Relaxed surfaces of AgZn2AlSe4 (I-42m)

Miller indices refer to the conventional cell with roughly a = 5.9 Å, c = 11.4 Å. A slab's termination, or an adsorbate's site, needn't be the most stable one. Unless it was free, the lattice is the bulk crystal's, which may come from another functional.

A (001) slab with O added as an adsorbate (2 Ag, 2 Al, 1 O, 8 Se and 4 Zn atoms), relaxed in r2SCAN with the first 11 atoms held:
17
Lattice="5.8111 0 0 0 5.8111 0 0 0 25.6113" pbc="T T F"
Se 1.435 1.159 7.236
Se 4.376 4.653 7.236
Zn 0 2.906 7.283
Ag 2.906 2.906 8.601
Al 0 0 8.775
Se 4.453 1.394 10.189
Se 1.359 4.417 10.189
Zn 2.906 0 11.522
Zn 0 2.906 11.589
Se 1.547 1.511 12.922
Se 4.264 4.3 12.922
O 2.565 1.862 14.357
Ag 5.712 0.06 14.554
Al 3.385 3.322 14.93
Zn 3.245 0.584 15.888
Se 1.817 4.632 16.105
Se 4.964 2.092 16.244

A (001) slab with O added as an adsorbate (2 Ag, 2 Al, 1 O, 8 Se and 4 Zn atoms), relaxed in r2SCAN with the first 11 atoms held:
17
Lattice="5.8111 0 0 0 5.8111 0 0 0 25.6113" pbc="T T F"
Se 1.435 1.159 7.236
Se 4.376 4.653 7.236
Zn 0 2.906 7.283
Ag 2.906 2.906 8.601
Al 0 0 8.775
Se 4.453 1.394 10.189
Se 1.359 4.417 10.189
Zn 2.906 0 11.522
Zn 0 2.906 11.589
Se 1.547 1.511 12.922
Se 4.264 4.3 12.922
Al 2.896 2.93 14.314
Ag 5.747 0.054 14.532
Se 4.484 1.927 15.848
Se 1.312 3.92 15.807
Zn 2.562 5.62 16.492
O 3.384 1.251 17.135

A (001) slab (2 Ag, 2 Al, 8 Se and 4 Zn atoms), relaxed in r2SCAN with the first 11 atoms held:
16
Lattice="5.8111 0 0 0 5.8111 0 0 0 25.6113" pbc="T T F"
Se 1.435 1.159 7.236
Se 4.376 4.653 7.236
Zn 0 2.906 7.283
Ag 2.906 2.906 8.601
Al 0 0 8.775
Se 4.453 1.394 10.189
Se 1.359 4.417 10.189
Zn 2.906 0 11.522
Zn 0 2.906 11.589
Se 1.547 1.511 12.922
Se 4.264 4.3 12.922
Al 2.907 2.904 14.334
Ag 0.006 5.807 14.505
Zn 2.893 0.006 15.819
Se 4.34 1.742 15.869
Se 1.47 4.061 15.873
